Relaxed crystal structures

Cr3MnGa2 (P4mm), relaxed in r2SCAN:
{"group": "P4mm", "cell": {"a": 3.088, "c": 8.772}, "sites": [["Cr", "1a", 0, 0, 0], ["Cr", "1a", 0, 0, 0.3425], ["Cr", "1b", 0.5, 0.5, 0.4975], ["Mn", "1b", 0.5, 0.5, 0.8399], ["Ga", "1a", 0, 0, 0.6703], ["Ga", "1b", 0.5, 0.5, 0.1728]]}
